Relaxed structures: Pm-3m LaZn(100) on Pm-3m FeCo(110)

5 cells of LaZn(100) on 6 of FeCo(110), with [02-1] along [1-10]; the film is strained by +1.5% and −4.3% in the plane and +2.0% along its normal. The learned potential PET-MAD placed the film on the substrate, for up to three pairs of terminations. DFT then relaxed up to 6 Å on each side of the interface, with the rest of the substrate held and the rest of the film rigid, and the same atoms of each slab alone.

The strained slab of Pm-3m LaZn(100) alone (20 La and 20 Zn atoms), relaxed in r2SCAN+rVV10:
40
Lattice="0 7.9986 0 -8.4838 0 0 0 0 26.88" pbc="T T F"
Zn -1.513 1.563 6.74
Zn -6.481 3.675 6.968
Zn -3.772 4.948 6.953
Zn -7.726 6.247 6.955
Zn -5.009 7.511 6.977
La -7.445 0.917 8.593
La -4.045 2.271 8.591
La -0.807 4.006 8.606
La -2.218 7.166 8.639
La -5.752 5.586 9.068
Zn -1.505 1.597 10.577
Zn -3.098 4.738 10.649
Zn -8.393 6.431 10.649
Zn -4.904 0.095 10.67
Zn -6.593 3.083 10.673
La -7.444 0.789 12.551
La -4.051 2.389 12.551
La -0.657 3.988 12.551
La -5.747 5.588 12.551
La -2.354 7.188 12.551
Zn -1.505 1.589 14.456
Zn -6.596 3.188 14.456
Zn -3.202 4.788 14.456
Zn -8.293 6.388 14.456
Zn -4.899 7.988 14.456
La -7.446 0.786 16.29
La -4.052 2.386 16.29
La -0.659 3.985 16.29
La -5.749 5.585 16.29
La -2.355 7.185 16.29
Zn -1.504 1.584 18.255
Zn -6.594 3.183 18.255
Zn -3.2 4.783 18.255
Zn -8.291 6.383 18.255
Zn -4.897 7.983 18.255
La -7.448 0.781 19.968
La -4.054 2.38 19.968
La -0.661 3.98 19.968
La -5.751 5.58 19.968
La -2.357 7.18 19.968

The interface (36 Co, 36 Fe, 20 La and 20 Zn atoms), relaxed in r2SCAN+rVV10:
112
Lattice="0 7.9986 0 -8.4838 0 0 0 0 40.32" pbc="T T F"
Co -7.07 0 7.441
Co -4.242 0 7.441
Co -1.414 0 7.441
Fe -5.656 2 7.441
Fe -2.828 2 7.441
Fe 0 2 7.441
Co -7.07 3.999 7.441
Co -4.242 3.999 7.441
Co -1.414 3.999 7.441
Fe -5.656 5.999 7.441
Fe -2.828 5.999 7.441
Fe 0 5.999 7.441
Fe -5.656 0 9.441
Fe -2.828 0 9.441
Fe 0 0 9.441
Co -7.07 2 9.441
Co -4.242 2 9.441
Co -1.414 2 9.441
Fe -5.656 3.999 9.441
Fe -2.828 3.999 9.441
Fe 0 3.999 9.441
Co -7.07 5.999 9.441
Co -4.242 5.999 9.441
Co -1.414 5.999 9.441
Co -7.07 0 11.44
Co -4.242 0 11.44
Co -1.414 0 11.44
Fe -5.656 2 11.44
Fe -2.828 2 11.44
Fe 0 2 11.44
Co -7.07 3.999 11.44
Co -4.242 3.999 11.44
Co -1.414 3.999 11.44
Fe -5.656 5.999 11.44
Fe -2.828 5.999 11.44
Fe 0 5.999 11.44
Fe -5.661 0.001 13.437
Fe -0.001 0.002 13.438
Co -7.073 2 13.434
Co -4.239 2 13.434
Co -1.414 2 13.438
Fe -5.652 3.999 13.437
Fe -2.826 3.998 13.437
Fe -0.006 4 13.433
Co -7.065 5.998 13.434
Co -4.247 6.001 13.434
Co -1.414 6 13.436
Fe -2.822 7.998 13.432
Co -4.238 0.001 15.407
Co -1.402 0.004 15.428
Fe -5.657 2 15.425
Co -7.077 3.996 15.408
Co -4.231 4.004 15.436
Co -1.425 3.994 15.431
Fe -8.458 6.007 15.425
Fe -2.855 5.991 15.428
Co -7.079 7.994 15.439
Fe -2.827 2.004 15.455
Fe -0.001 1.993 15.458
Fe -5.654 5.999 15.472
Fe -5.697 3.988 17.347
Co -1.414 5.997 17.266
Fe -5.617 0.017 17.356
Co -7.039 1.992 17.393
Co -4.27 2.006 17.384
Co -1.414 2 17.407
Fe -0.008 4.033 17.408
Co -7.094 6.013 17.444
Fe -2.814 7.962 17.393
Fe -2.793 3.978 17.543
Co -4.218 5.986 17.458
Fe -0.039 0.011 17.55
La -3.086 1.246 19.936
La -8.216 2.634 19.941
La -1.425 5.942 19.879
La -4.927 4.31 20.004
La -6.41 7.533 20.009
Zn -0.519 0.264 21.922
Zn -2.324 3.606 21.928
Zn -7.411 5.164 21.949
Zn -3.919 6.702 21.943
Zn -5.658 1.928 21.994
La -3.087 1.124 23.724
La -8.237 2.74 23.721
La -4.827 4.354 23.77
La -1.421 5.934 23.764
La -6.5 7.511 23.772
Zn -0.573 0.334 25.619
Zn -5.663 1.933 25.619
Zn -2.269 3.533 25.619
Zn -7.36 5.133 25.619
Zn -3.966 6.732 25.619
La -3.118 1.133 27.524
La -8.208 2.733 27.524
La -4.815 4.333 27.524
La -1.421 5.933 27.524
La -6.511 7.532 27.524
Zn -0.563 0.333 29.424
Zn -5.653 1.933 29.424
Zn -2.26 3.532 29.424
Zn -7.35 5.132 29.424
Zn -3.957 6.732 29.424
La -3.114 1.126 31.317
La -8.204 2.726 31.317
La -4.811 4.326 31.317
La -1.417 5.926 31.317
La -6.507 7.525 31.317
Zn -0.564 0.328 33.038
Zn -5.654 1.928 33.038
Zn -2.26 3.528 33.038
Zn -7.351 5.127 33.038
Zn -3.957 6.727 33.038

The strained slab of Pm-3m LaZn(100) alone (20 La and 20 Zn atoms), relaxed in r2SCAN+rVV10:
40
Lattice="0 7.9986 0 -8.4838 0 0 0 0 26.88" pbc="T T F"
La -8.253 2.72 7.044
La -4.849 4.325 7.043
La -1.449 5.927 7.048
La -3.162 1.123 7.062
La -6.541 7.524 7.061
Zn -0.609 0.326 8.717
Zn -5.71 1.938 8.714
Zn -2.307 3.531 8.711
Zn -7.392 5.115 8.709
Zn -3.992 6.713 8.716
La -3.156 1.126 10.616
La -8.246 2.725 10.62
La -4.849 4.324 10.622
La -1.453 5.925 10.619
La -6.545 7.523 10.615
Zn -0.608 0.326 12.485
Zn -5.699 1.926 12.485
Zn -2.305 3.525 12.485
Zn -7.395 5.125 12.485
Zn -4.002 6.725 12.485
La -3.153 1.126 14.391
La -8.244 2.726 14.391
La -4.85 4.325 14.391
La -1.456 5.925 14.391
La -6.547 7.525 14.391
Zn -0.599 0.325 16.29
Zn -5.689 1.925 16.29
Zn -2.295 3.525 16.29
Zn -7.386 5.125 16.29
Zn -3.992 6.724 16.29
La -3.149 1.119 18.183
La -8.24 2.719 18.183
La -4.846 4.318 18.183
La -1.453 5.918 18.183
La -6.543 7.518 18.183
Zn -0.599 0.321 19.904
Zn -5.689 1.92 19.904
Zn -2.296 3.52 19.904
Zn -7.386 5.12 19.904
Zn -3.993 6.72 19.904
